Monoclinic Sc2H2O2SeS from first principles

Sc2H2O2SeS was built from LuHOSe (P21/m; itself a constructed crystal) by replacing Lu by In, then replacing 50% of the Se by S in an ordered pattern, then replacing In by Sc.

The geometry is from r2SCAN (our DFT code, 500 eV cutoff) under symmetry constraints. Single-point runs followed with the hybrid HSE06 (our DFT code). Values from PBEsol (our DFT code) follow a separate relaxation.

Computing times, on virtual CPUs of a shared Intel Xeon server
Method | k-points | One run
r2SCAN (our DFT code) | 4×7×5 | 2 min on 1 CPU
PBEsol (our DFT code) | 4×7×5 | 63 s on 1 CPU
mBEEF (VASP) | 4×7×5 | not given
HSE06 (our DFT code) | 3×4×3 | 2.3 min on 1 CPU
DD-RSH-CAM (our DFT code) | 3×4×3 | 2.9 min on 1 CPU
One run is the wall time to compute the 8-atom cell from scratch, at fixed geometry with those k-points, plus any analysis of its bands, orbitals and charges, which differs between methods. One run of DD-RSH-CAM (our DFT code) leaves out the run for its permittivity.

The formation energy's elemental references include the S8 molecule.

data_Sc2H2O2SeS
_symmetry_space_group_name_H-M 'Pm'
_symmetry_Int_Tables_number 6
_cell_length_a 6.02
_cell_length_b 3.57
_cell_length_c 6.041
_cell_angle_alpha 90
_cell_angle_beta 109.1
_cell_angle_gamma 90
loop_
_atom_site_label
_atom_site_fract_x
_atom_site_fract_y
_atom_site_fract_z
H1 0.7964 0 0.6718
H2 0.2062 0.5 0.3323
O1 0.8613 0 0.8437
O2 0.1401 0.5 0.1588
S1 0.6655 0 0.2662
Se1 0.3278 0.5 0.7151
Sc1 0.2417 0 0.9998
Sc2 0.7609 0.5 0.0121

Band gap (eV): r2SCAN gives 1.99, HSE06 gives 2.73, PBEsol gives 1.49
Formation energy (eV/atom): r2SCAN gives −2.082, PBEsol gives −1.942
Volume per atom (Å³): r2SCAN gives 15.34, PBEsol gives 14.81
Mean static permittivity: r2SCAN gives 11.4, PBEsol gives 12.9

In r2SCAN the gap is indirect; the valence edge is mainly Se p; the conduction edge is mainly Sc d. The hybrid DD-RSH-CAM in our DFT code disagrees on the band gap, giving 3.57 eV.

At 0 K, r2SCAN finds no imaginary vibration at the zone centre.